Relaxed point defects in MgZnTe2 (P-4m2)

Each is one defect in a periodic cell, named by the atoms that it adds and removes. Nearby atoms may have rearranged, and its site needn't be the most stable one. Unless it was free, the lattice is the bulk crystal's, which may come from another functional.

P in place of one Te atom (Mg12PTe23Zn12, charge +1), relaxed in r2SCAN+rVV10:
48
Lattice="-4.4091 -8.8182 -6.3188 4.4091 -8.8182 6.3188 -8.8182 4.4091 6.3188" pbc="T T T"
Zn -2.151 -11.062 -3.065
Zn -7.165 -6.598 -2.794
Zn -2.651 -6.612 -2.803
Te -6.612 -8.836 -1.652
Te -2.197 -8.853 -1.561
Te -6.624 -4.358 -1.641
Te -2.208 -4.36 -1.561
Te -2.046 -13.253 -1.549
Mg -8.98 -4.415 -0.145
Mg -4.345 -13.187 -0.041
Mg -8.861 -8.792 0.027
Mg -4.41 -8.811 0.066
Mg 0.006 -8.806 0.107
Mg -4.42 -4.428 0.056
Mg -0.004 -4.428 0.112
Mg -12.975 -4.296 0.123
Te -9.636 -2.185 1.36
Te -8.87 -6.537 1.616
Te 0.037 -11.059 1.723
Te -4.411 -11.037 1.668
Te -4.36 -6.602 1.702
Te -4.367 -2.193 1.676
Te 0.08 -2.172 1.73
Te 0.058 -6.619 1.786
Zn -6.638 -6.568 3.012
Zn -6.654 -11.034 3.076
Zn -2.207 -10.987 3.111
Zn -2.139 -2.237 3.139
Zn 2.211 -10.98 3.236
Zn -2.168 -6.619 3.222
Zn 2.274 -6.619 3.268
Zn -6.149 -2.194 3.534
Te -6.669 -13.312 4.432
Te -6.677 -8.758 4.431
Te -6.67 -4.444 4.635
Te -6.675 0.054 4.64
Te -2.193 -8.849 4.677
Te -2.193 -4.398 4.674
Te 2.365 -8.807 4.771
Mg -4.545 -8.792 6.126
Mg 0.066 -8.842 6.271
Mg -4.432 -4.446 6.312
Mg -8.571 -8.931 6.442
P -7.813 -11.021 7.661
Te -4.514 -6.689 7.916
Te -0.041 -6.623 7.908
Te -4.458 -2.217 7.938
Zn -2.299 -6.668 9.301

P in place of one Te atom (Mg12PTe23Zn12, charge +3), relaxed in r2SCAN+rVV10:
48
Lattice="-4.4091 -8.8182 -6.3188 4.4091 -8.8182 6.3188 -8.8182 4.4091 6.3188" pbc="T T T"
Zn -6.779 -6.448 -3.451
Te -6.612 -8.622 -1.821
Te -6.626 -4.4 -1.778
Te -2.159 -8.814 -1.558
Te -2.185 -4.444 -1.629
Te -2.099 -14.063 -0.994
Mg -0.07 -17.43 -0.039
Mg -4.506 -8.726 -0.048
Mg -8.781 -4.473 -0.05
Mg -4.458 -4.433 -0.036
Mg 0.032 -4.347 0.094
P -1.028 -15.252 0.93
Te -4.407 -10.948 1.627
Te -8.701 -2.236 1.603
Te -0.027 -11.047 1.706
Te -8.718 -6.657 1.681
Te -4.365 -6.581 1.695
Te -4.352 -2.217 1.654
Te 0.018 -2.031 1.662
Te 0.094 -6.56 1.774
Zn -10.935 -6.067 2.796
Zn -6.577 -11.051 3.137
Zn -2.256 -10.962 3.144
Zn -6.517 -2.195 3.141
Zn -6.524 -6.556 3.211
Zn -2.155 -6.572 3.163
Zn -2.176 -2.092 3.171
Zn -10.37 -2.222 3.536
Te 2.152 -9.069 4.636
Te -6.515 -8.824 4.594
Te -2.182 -8.786 4.616
Te -2.151 -4.327 4.598
Te -6.642 -13.184 4.693
Te -6.573 -4.372 4.656
Te -6.656 -0.042 4.685
Mg -4.386 -0.003 6.241
Mg -4.345 -8.79 6.308
Mg -0.034 -8.809 6.333
Mg -4.347 -4.394 6.295
Mg -8.7 -4.385 6.408
Mg -8.434 -8.814 6.489
Mg -0.153 -4.433 6.464
Te -4.462 -6.605 7.981
Te -4.363 -2.192 7.993
Te -0.338 -6.66 8.065
Zn -6.64 -6.752 9.428
Zn -6.503 -2.511 9.461
Zn -2.426 -6.625 9.637

P in place of one Te atom (Mg12PTe23Zn12, charge +2, atomic moments summing to 0.5 μB), relaxed in r2SCAN+rVV10:
48
Lattice="-4.4091 -8.8182 -6.3188 4.4091 -8.8182 6.3188 -8.8182 4.4091 6.3188" pbc="T T T"
Zn -6.79 -6.444 -3.443
Te -6.605 -8.626 -1.822
Te -6.613 -4.397 -1.777
Te -2.153 -8.815 -1.558
Te -2.194 -4.439 -1.626
Te -2.1 -14.05 -0.98
Mg -0.064 -17.45 -0.067
Mg -8.773 -4.477 -0.062
Mg -4.51 -8.731 -0.032
Mg -4.467 -4.43 -0.014
Mg 0.033 -4.348 0.087
P -1.023 -15.266 0.92
Te -4.411 -10.951 1.621
Te -8.703 -2.239 1.599
Te -4.353 -2.214 1.646
Te -0.036 -11.035 1.701
Te -8.715 -6.65 1.677
Te -4.37 -6.586 1.686
Te 0.012 -2.036 1.661
Te 0.088 -6.558 1.764
Zn -10.937 -6.053 2.78
Zn -6.577 -11.046 3.136
Zn -6.514 -2.197 3.145
Zn -2.262 -10.97 3.157
Zn -6.52 -6.56 3.217
Zn -2.166 -6.573 3.17
Zn -2.194 -2.089 3.182
Zn -10.352 -2.214 3.549
Te 2.148 -9.065 4.641
Te -6.522 -8.829 4.608
Te -2.187 -8.785 4.611
Te -2.145 -4.33 4.596
Te -6.634 -13.186 4.688
Te -6.565 -4.372 4.662
Te -6.649 -0.041 4.691
Mg -4.378 -0.005 6.245
Mg -4.341 -8.788 6.307
Mg -0.047 -8.817 6.332
Mg -4.338 -4.397 6.307
Mg -8.689 -4.382 6.409
Mg -8.447 -8.794 6.479
Mg -0.167 -4.43 6.486
Te -0.328 -6.664 8.047
Te -4.462 -6.61 7.978
Te -4.368 -2.192 7.989
Zn -6.633 -6.748 9.417
Zn -6.506 -2.514 9.464
Zn -2.411 -6.629 9.628

P in place of one Te atom (Mg24PTe47Zn24, charge -1), relaxed in r2SCAN+rVV10:
96
Lattice="0 8.8182 12.6376 8.8182 -13.2274 0 8.8182 13.2274 0" pbc="T T T"
Mg 4.408 -4.413 0.002
Mg 8.817 -4.438 0.003
Mg 13.226 -4.409 0.004
Mg 4.384 0.027 0.002
Mg 8.816 0.005 -0.001
Mg 13.248 0.031 0.005
Mg 4.382 4.378 0.004
Mg 8.816 4.403 0.002
Mg 13.249 4.382 0.003
Mg 8.817 8.844 0.004
Mg 8.816 -13.01 0.174
Mg 8.817 -9.034 0.176
P 8.812 -11.023 1.632
Te 8.821 -6.652 1.649
Te 8.819 11.06 1.647
Te 4.397 -2.201 1.669
Te 8.82 -2.213 1.668
Te 13.242 -2.198 1.671
Te 4.329 2.204 1.693
Te 8.819 2.203 1.688
Te 13.301 2.205 1.689
Te 4.4 6.606 1.671
Te 8.822 6.62 1.671
Te 13.243 6.605 1.671
Zn 1.889 2.198 2.955
Zn 15.735 2.209 2.955
Zn 6.56 2.199 3.13
Zn 11.075 2.203 3.135
Zn 6.644 -6.642 3.167
Zn 11.003 -6.646 3.166
Zn 6.608 -2.21 3.155
Zn 11.034 -2.206 3.157
Zn 6.608 6.615 3.159
Zn 11.036 6.614 3.16
Zn 10.998 11.048 3.165
Zn 6.642 11.052 3.168
Te 6.616 -4.415 4.643
Te 11.023 -4.416 4.64
Te 2.186 0.043 4.606
Te 6.606 -0.002 4.644
Te 11.025 0.002 4.646
Te 15.448 0.046 4.607
Te 2.185 4.359 4.606
Te 6.599 4.403 4.643
Te 11.025 4.405 4.649
Te 15.45 4.365 4.61
Te 6.609 8.824 4.645
Te 11.026 8.823 4.646
Mg 8.817 -8.81 6.285
Mg 8.819 -4.411 6.322
Mg 4.369 0.004 6.29
Mg 8.814 -0.009 6.318
Mg 13.264 0.004 6.289
Mg 4.362 4.397 6.293
Mg 8.81 4.405 6.312
Mg 13.265 4.399 6.295
Mg 4.404 8.824 6.323
Mg 8.816 8.829 6.316
Mg 13.232 8.823 6.322
Mg 8.815 13.22 6.282
Te 8.817 -6.618 7.991
Te 8.818 -2.209 8.002
Te 4.421 2.197 7.993
Te 8.817 2.202 7.99
Te 13.214 2.197 7.994
Te 4.389 6.607 7.99
Te 8.821 6.616 7.988
Te 13.248 6.609 7.99
Te 4.396 11.034 7.993
Te 8.82 11.03 7.996
Te 13.241 11.033 7.991
Te 8.818 15.429 7.976
Zn 6.618 -2.203 9.517
Zn 11.02 -2.206 9.518
Zn 6.622 2.17 9.5
Zn 11.013 2.171 9.501
Zn 2.188 6.642 9.501
Zn 6.604 6.611 9.468
Zn 11.037 6.616 9.472
Zn 15.448 6.646 9.505
Zn 6.607 11.024 9.474
Zn 11.034 11.026 9.475
Zn 6.613 15.428 9.47
Zn 11.023 15.428 9.469
Te 6.66 -0.009 11.009
Te 10.974 -0.009 11.007
Te 2.205 4.407 10.96
Te 6.613 4.403 10.957
Te 11.022 4.406 10.958
Te 15.431 4.409 10.96
Te 2.156 8.823 11.004
Te 6.606 8.814 10.963
Te 11.03 8.82 10.965
Te 15.476 8.83 11.007
Te 6.605 13.228 10.969
Te 11.029 13.229 10.969

P in place of one Te atom (Mg24PTe47Zn24, atomic moments summing to 0.6 μB), relaxed in r2SCAN+rVV10:
96
Lattice="0 8.8182 12.6376 8.8182 -13.2274 0 8.8182 13.2274 0" pbc="T T T"
Mg 8.815 -4.466 0.009
Mg 4.405 -4.41 0.004
Mg 13.225 -4.409 0.007
Mg 4.393 0.024 0.01
Mg 8.814 -0.005 0.003
Mg 13.236 0.029 0.007
Mg 4.392 4.383 0.013
Mg 8.815 4.415 0.006
Mg 13.234 4.39 0.004
Mg 8.814 8.874 0.007
Mg 8.813 -12.98 0.11
Mg 8.815 -9.065 0.112
P 8.806 -11.024 1.721
Te 8.821 -6.713 1.658
Te 4.396 -2.201 1.673
Te 8.816 -2.236 1.674
Te 13.233 -2.197 1.672
Te 4.328 2.207 1.702
Te 8.812 2.204 1.688
Te 13.292 2.208 1.694
Te 4.402 6.607 1.678
Te 8.818 6.645 1.677
Te 13.236 6.608 1.673
Te 8.814 11.12 1.657
Zn 1.93 2.209 2.994
Zn 15.679 2.212 2.999
Zn 6.566 2.201 3.141
Zn 11.06 2.205 3.142
Zn 6.632 -6.644 3.159
Zn 11.011 -6.649 3.168
Zn 6.604 -2.212 3.159
Zn 11.028 -2.209 3.158
Zn 6.608 6.62 3.164
Zn 11.03 6.619 3.162
Zn 6.624 11.059 3.162
Zn 11.002 11.054 3.163
Te 6.616 -4.425 4.64
Te 11.02 -4.423 4.639
Te 2.183 0.046 4.619
Te 6.604 -0.004 4.645
Te 11.02 0 4.644
Te 15.439 0.046 4.622
Te 2.185 4.364 4.628
Te 6.601 4.407 4.647
Te 11.02 4.409 4.649
Te 15.44 4.37 4.624
Te 6.612 8.836 4.642
Te 11.017 8.831 4.643
Mg 8.811 -8.816 6.307
Mg 8.816 -4.41 6.319
Mg 4.378 0.011 6.3
Mg 8.811 -0.005 6.314
Mg 13.244 0.01 6.3
Mg 4.377 4.395 6.311
Mg 8.809 4.404 6.318
Mg 13.243 4.395 6.311
Mg 4.404 8.822 6.322
Mg 8.813 8.828 6.322
Mg 13.226 8.819 6.319
Mg 8.81 13.227 6.3
Te 8.815 -6.61 7.997
Te 8.817 -2.205 8
Te 4.417 2.196 8.01
Te 8.816 2.195 7.998
Te 13.214 2.195 8.01
Te 4.391 6.611 8
Te 8.816 6.613 7.996
Te 13.241 6.608 8.001
Te 4.406 11.034 7.99
Te 8.814 11.029 8.001
Te 13.225 11.029 7.986
Te 8.812 15.43 7.992
Zn 6.608 -2.202 9.49
Zn 11.025 -2.2 9.493
Zn 6.623 2.175 9.501
Zn 11.01 2.178 9.503
Zn 2.188 6.637 9.502
Zn 6.606 6.606 9.481
Zn 11.027 6.609 9.483
Zn 15.444 6.639 9.503
Zn 6.606 11.026 9.483
Zn 11.025 11.028 9.481
Zn 6.611 15.431 9.486
Zn 11.018 15.436 9.481
Te 6.647 -0.023 11.005
Te 10.985 -0.018 11.005
Te 2.202 4.417 10.969
Te 6.612 4.396 10.968
Te 11.02 4.398 10.971
Te 15.429 4.417 10.969
Te 2.166 8.84 10.998
Te 6.605 8.816 10.967
Te 11.025 8.818 10.967
Te 15.463 8.84 11
Te 6.604 13.228 10.977
Te 11.023 13.232 10.97
